Relaxed structures from a DFT study of the ligand transfer F* + SiCl4 → Cl* + SiFCl3, which hands Cl to a top Si atom (originally bonded to 3 N and 1 F) on β-Si3N4(0001) with 6.0 F and 6.0 NH per nm²

They can include metastable forms and reference structures, such as a clean host or a free molecule. Learned potentials proposed many of the starting structures, and made any amorphous part.

A slab (Cl4F9H27N60Si46), relaxed in r2SCAN+rVV10 with the first 60 atoms held:
146
Lattice="13.1581 0 0 -6.5791 11.3953 0 0 0 25" pbc="T T F"
H 10.907 0.976 6
H 6.859 1.361 6
H 1.971 1.461 6
H 4.328 4.775 6
H 0.28 5.159 6
H 8.55 5.26 6
H -2.251 8.573 6
H 6.859 8.958 6
H 1.971 9.058 6
H 4.546 1.866 6.36
H -0.657 2.727 6.36
H 9.269 3.005 6.359
H -2.033 5.664 6.36
H 5.922 6.525 6.36
H 2.689 6.803 6.359
H 4.546 9.463 6.36
H -0.657 10.323 6.36
H -3.89 10.602 6.359
N 8.772 0 7.197
Si 10.487 0.212 7.197
Si 7.731 1.379 7.197
Si 1.52 2.207 7.197
N -0.203 2.392 7.197
N 4.609 2.426 7.197
N 8.752 2.779 7.197
N 2.193 3.798 7.197
Si 3.908 4.011 7.197
Si 1.152 5.177 7.197
Si 8.099 6.006 7.197
N -1.97 6.225 7.197
N 6.376 6.191 7.197
N 2.173 6.577 7.197
N -4.386 7.597 7.197
Si -2.672 7.809 7.197
Si 7.731 8.975 7.197
Si 1.52 9.804 7.197
N -0.203 9.989 7.197
N 4.609 10.023 7.197
N -4.406 10.375 7.197
N 4.386 0 8.649
N 10.985 1.02 8.649
N 1.97 1.372 8.649
N 6.783 1.406 8.649
Si 5.059 1.591 8.649
Si -1.152 2.42 8.649
Si 9.251 3.586 8.649
N -2.193 3.799 8.649
N 4.406 4.818 8.649
N 0.203 5.205 8.649
N 8.549 5.171 8.649
Si -1.52 5.389 8.649
Si 5.427 6.218 8.649
Si 2.672 7.384 8.649
N 4.386 7.597 8.649
N -2.173 8.617 8.649
N 1.97 8.969 8.649
N 6.782 9.003 8.649
Si 5.059 9.188 8.649
Si -1.152 10.017 8.649
Si -3.908 11.183 8.649
N 8.772 0 10.104
Si 10.488 0.202 10.092
Si 7.738 1.385 10.093
Si 1.51 2.211 10.092
N -0.218 2.387 10.103
N 4.622 2.416 10.104
N 8.754 2.794 10.104
N 2.194 3.798 10.103
Si 3.91 4 10.091
Si 1.16 5.184 10.092
Si 8.089 6.01 10.092
N -1.96 6.214 10.103
N 6.361 6.186 10.103
N 2.177 6.592 10.104
N -4.386 7.597 10.104
Si -2.67 7.799 10.092
Si 7.739 8.983 10.093
Si 1.509 9.808 10.092
N -0.219 9.986 10.104
N 4.62 10.012 10.104
N -4.402 10.391 10.105
N 10.95 1.028 11.536
N 1.995 1.4 11.536
N 6.793 1.372 11.537
N 4.37 4.828 11.533
N 0.214 5.169 11.534
N 8.574 5.197 11.535
N -2.206 8.625 11.536
N 1.993 8.996 11.537
N 6.794 8.97 11.537
Si 5.077 1.591 11.573
Si -1.163 2.405 11.569
Si 9.243 3.601 11.57
Si -1.503 5.383 11.567
Si 5.417 6.206 11.569
Si 2.664 7.401 11.571
Si 5.077 9.186 11.571
Si -1.162 10.005 11.571
Si -3.914 11.199 11.572
N 4.386 0.002 11.674
N 10.964 3.796 11.669
N 4.386 7.598 11.674
N -0.142 2.355 12.943
N 4.613 2.504 12.947
N 8.687 2.745 12.945
N 6.44 6.154 12.943
N -1.97 6.291 12.94
N 2.105 6.544 12.944
N -0.141 9.955 12.946
N 4.613 10.098 12.946
N -4.469 10.342 12.947
Si 10.465 0.231 12.982
Si 7.726 1.352 12.983
Si 1.545 2.221 12.979
Si 3.885 4.032 12.979
Si 1.146 5.15 12.98
Si 8.127 6.017 12.98
Si -2.691 7.82 12.977
Si 7.729 8.949 12.982
Si 1.546 9.816 12.982
N 8.772 0.001 13.134
N 2.193 3.801 13.135
N -4.384 7.598 13.133
H 4.636 1.982 13.815
H -0.608 2.592 13.81
H 9.119 3.038 13.813
H -1.929 5.775 13.81
H 5.976 6.402 13.807
H 2.543 6.829 13.811
H 4.646 9.577 13.813
H -0.602 10.225 13.807
H -4.03 10.629 13.815
F 4.343 4.899 14.238
F 10.926 1.072 14.255
F 6.769 1.331 14.258
F 2.035 1.4 14.255
F 0.186 5.127 14.253
F 8.623 5.197 14.254
F -2.215 8.641 14.256
F 6.77 8.923 14.255
F 2.047 8.996 14.254
Cl -2.445 10.993 16.028
Cl 4.137 2.864 16.538
Si 3.566 1.08 17.296
Cl 1.563 1.032 17.536
Cl 4.472 0.785 19.078

A slab (Cl4F9H27N60Si46), relaxed in r2SCAN+rVV10 with the first 60 atoms held:
146
Lattice="13.1581 0 0 -6.5791 11.3953 0 0 0 25" pbc="T T F"
H 10.907 0.976 6
H 6.859 1.361 6
H 1.971 1.461 6
H 4.328 4.775 6
H 0.28 5.159 6
H 8.55 5.26 6
H -2.251 8.573 6
H 6.859 8.958 6
H 1.971 9.058 6
H 4.546 1.866 6.36
H -0.657 2.727 6.36
H 9.269 3.005 6.359
H -2.033 5.664 6.36
H 5.922 6.525 6.36
H 2.689 6.803 6.359
H 4.546 9.463 6.36
H -0.657 10.323 6.36
H -3.89 10.602 6.359
N 8.772 0 7.197
Si 10.487 0.212 7.197
Si 7.731 1.379 7.197
Si 1.52 2.207 7.197
N -0.203 2.392 7.197
N 4.609 2.426 7.197
N 8.752 2.779 7.197
N 2.193 3.798 7.197
Si 3.908 4.011 7.197
Si 1.152 5.177 7.197
Si 8.099 6.006 7.197
N -1.97 6.225 7.197
N 6.376 6.191 7.197
N 2.173 6.577 7.197
N -4.386 7.597 7.197
Si -2.672 7.809 7.197
Si 7.731 8.975 7.197
Si 1.52 9.804 7.197
N -0.203 9.989 7.197
N 4.609 10.023 7.197
N -4.406 10.375 7.197
N 4.386 0 8.649
N 10.985 1.02 8.649
N 1.97 1.372 8.649
N 6.783 1.406 8.649
Si 5.059 1.591 8.649
Si -1.152 2.42 8.649
Si 9.251 3.586 8.649
N -2.193 3.799 8.649
N 4.406 4.818 8.649
N 0.203 5.205 8.649
N 8.549 5.171 8.649
Si -1.52 5.389 8.649
Si 5.427 6.218 8.649
Si 2.672 7.384 8.649
N 4.386 7.597 8.649
N -2.173 8.617 8.649
N 1.97 8.969 8.649
N 6.782 9.003 8.649
Si 5.059 9.188 8.649
Si -1.152 10.017 8.649
Si -3.908 11.183 8.649
N 8.772 0 10.103
Si 10.488 0.202 10.091
Si 7.738 1.385 10.092
Si 1.511 2.211 10.092
N -0.218 2.388 10.104
N 4.621 2.416 10.104
N 8.754 2.794 10.104
N 2.194 3.799 10.104
Si 3.91 4.001 10.093
Si 1.16 5.184 10.092
Si 8.089 6.009 10.092
N -1.959 6.213 10.104
N 6.361 6.185 10.104
N 2.178 6.592 10.104
N -4.386 7.596 10.103
Si -2.67 7.799 10.092
Si 7.739 8.982 10.091
Si 1.51 9.808 10.092
N -0.218 9.985 10.104
N 4.62 10.012 10.105
N -4.402 10.39 10.104
N 10.948 1.03 11.532
N 1.995 1.399 11.536
N 6.791 1.37 11.535
N 4.37 4.829 11.536
N 0.214 5.168 11.535
N 8.576 5.197 11.536
N -2.208 8.626 11.535
N 1.996 8.996 11.535
N 6.793 8.966 11.533
Si 5.075 1.589 11.57
Si -1.161 2.406 11.57
Si 9.244 3.601 11.57
Si -1.502 5.385 11.569
Si 5.418 6.206 11.572
Si 2.666 7.4 11.571
Si 5.077 9.189 11.573
Si -1.163 10.004 11.57
Si -3.916 11.198 11.572
N 4.384 0 11.674
N -2.193 3.797 11.673
N 4.387 7.599 11.677
N -0.14 2.35 12.946
N 4.612 2.501 12.945
N 8.683 2.745 12.944
N 6.441 6.151 12.946
N -1.966 6.296 12.943
N 2.106 6.543 12.945
N -0.14 9.95 12.944
N 4.617 10.106 12.947
N -4.478 10.342 12.946
Si 10.46 0.236 12.976
Si 7.724 1.35 12.98
Si 1.548 2.217 12.982
Si 3.886 4.03 12.981
Si 1.148 5.149 12.98
Si 8.128 6.016 12.982
Si -2.69 7.825 12.979
Si 7.728 8.944 12.977
Si 1.546 9.814 12.98
N 8.77 0 13.13
N 2.193 3.799 13.133
N -4.382 7.597 13.134
H 4.64 1.978 13.812
H -0.604 2.605 13.809
H 9.119 3.032 13.812
H -1.93 5.777 13.812
H 5.977 6.397 13.811
H 2.543 6.83 13.813
H 4.648 9.587 13.817
H -0.607 10.188 13.811
H -4.057 10.635 13.82
F 10.904 1.1 14.241
F 6.753 8.902 14.239
F 6.765 1.326 14.254
F 2.053 1.399 14.254
F 4.345 4.871 14.255
F 0.187 5.124 14.253
F 8.628 5.196 14.255
F -2.214 8.661 14.25
F 2.047 8.997 14.253
Cl 6.216 11.348 16.324
Cl -4.074 9.702 16.504
Cl 6.274 8.234 17.443
Si 7.277 9.991 17.376
Cl -5.598 10.667 19.26

A slab (Cl4F9H27N60Si46), relaxed in r2SCAN+rVV10 with the first 60 atoms held:
146
Lattice="13.1581 0 0 -6.5791 11.3953 0 0 0 25" pbc="T T F"
H 10.907 0.976 6
H 6.859 1.361 6
H 1.971 1.461 6
H 4.328 4.775 6
H 0.28 5.159 6
H 8.55 5.26 6
H -2.251 8.573 6
H 6.859 8.958 6
H 1.971 9.058 6
H 4.546 1.866 6.36
H -0.657 2.727 6.36
H 9.269 3.005 6.359
H -2.033 5.664 6.36
H 5.922 6.525 6.36
H 2.689 6.803 6.359
H 4.546 9.463 6.36
H -0.657 10.323 6.36
H -3.89 10.602 6.359
N 8.772 0 7.197
Si 10.487 0.212 7.197
Si 7.731 1.379 7.197
Si 1.52 2.207 7.197
N -0.203 2.392 7.197
N 4.609 2.426 7.197
N 8.752 2.779 7.197
N 2.193 3.798 7.197
Si 3.908 4.011 7.197
Si 1.152 5.177 7.197
Si 8.099 6.006 7.197
N -1.97 6.225 7.197
N 6.376 6.191 7.197
N 2.173 6.577 7.197
N -4.386 7.597 7.197
Si -2.672 7.809 7.197
Si 7.731 8.975 7.197
Si 1.52 9.804 7.197
N -0.203 9.989 7.197
N 4.609 10.023 7.197
N -4.406 10.375 7.197
N 4.386 0 8.649
N 10.985 1.02 8.649
N 1.97 1.372 8.649
N 6.783 1.406 8.649
Si 5.059 1.591 8.649
Si -1.152 2.42 8.649
Si 9.251 3.586 8.649
N -2.193 3.799 8.649
N 4.406 4.818 8.649
N 0.203 5.205 8.649
N 8.549 5.171 8.649
Si -1.52 5.389 8.649
Si 5.427 6.218 8.649
Si 2.672 7.384 8.649
N 4.386 7.597 8.649
N -2.173 8.617 8.649
N 1.97 8.969 8.649
N 6.782 9.003 8.649
Si 5.059 9.188 8.649
Si -1.152 10.017 8.649
Si -3.908 11.183 8.649
N 8.772 0 10.103
Si 10.488 0.202 10.092
Si 7.738 1.385 10.093
Si 1.51 2.211 10.091
N -0.218 2.386 10.103
N 4.622 2.416 10.104
N 8.754 2.794 10.104
N 2.193 3.798 10.103
Si 3.91 4 10.091
Si 1.16 5.184 10.092
Si 8.089 6.01 10.092
N -1.958 6.214 10.103
N 6.361 6.186 10.103
N 2.175 6.593 10.104
N -4.386 7.597 10.104
Si -2.669 7.799 10.092
Si 7.739 8.983 10.092
Si 1.509 9.808 10.092
N -0.219 9.984 10.104
N 4.621 10.012 10.104
N -4.402 10.392 10.104
N 10.949 1.027 11.536
N 1.995 1.399 11.535
N 6.793 1.373 11.537
N 4.371 4.828 11.533
N 0.213 5.169 11.535
N 8.574 5.197 11.535
N -2.206 8.624 11.536
N 1.992 8.996 11.537
N 6.794 8.97 11.537
Si 5.076 1.591 11.572
Si -1.163 2.405 11.569
Si 9.243 3.602 11.57
Si -1.503 5.383 11.567
Si 5.417 6.206 11.57
Si 2.664 7.401 11.571
Si 5.077 9.186 11.571
Si -1.162 10.005 11.571
Si -3.914 11.199 11.572
N 4.386 0.002 11.673
N 10.964 3.796 11.669
N 4.386 7.598 11.674
N -0.142 2.355 12.943
N 4.613 2.504 12.947
N 8.687 2.745 12.946
N 6.44 6.155 12.943
N -1.97 6.291 12.941
N 2.105 6.544 12.945
N -0.141 9.956 12.947
N 4.612 10.098 12.946
N -4.468 10.342 12.947
Si 10.464 0.231 12.982
Si 7.726 1.352 12.983
Si 1.544 2.221 12.977
Si 3.885 4.032 12.979
Si 1.146 5.15 12.981
Si 8.127 6.017 12.98
Si -2.69 7.82 12.978
Si 7.73 8.949 12.982
Si 1.545 9.816 12.982
N 8.772 0.001 13.135
N 2.193 3.8 13.135
N -4.383 7.598 13.133
H 4.63 1.98 13.815
H -0.607 2.591 13.81
H 9.126 3.031 13.812
H -1.938 5.771 13.809
H 5.976 6.406 13.807
H 2.546 6.827 13.811
H 4.638 9.574 13.812
H -0.602 10.231 13.806
H -4.025 10.626 13.813
F 4.343 4.897 14.239
F 10.926 1.073 14.255
F 6.768 1.33 14.257
F 2.035 1.397 14.251
F 0.187 5.125 14.255
F 8.624 5.198 14.254
F -2.215 8.643 14.256
F 6.77 8.925 14.255
F 2.046 8.996 14.255
Cl -2.501 10.99 16.063
Cl 4.018 2.864 16.543
Si 3.447 1.078 17.296
Cl 1.438 1.003 17.473
Cl 4.296 0.813 19.111
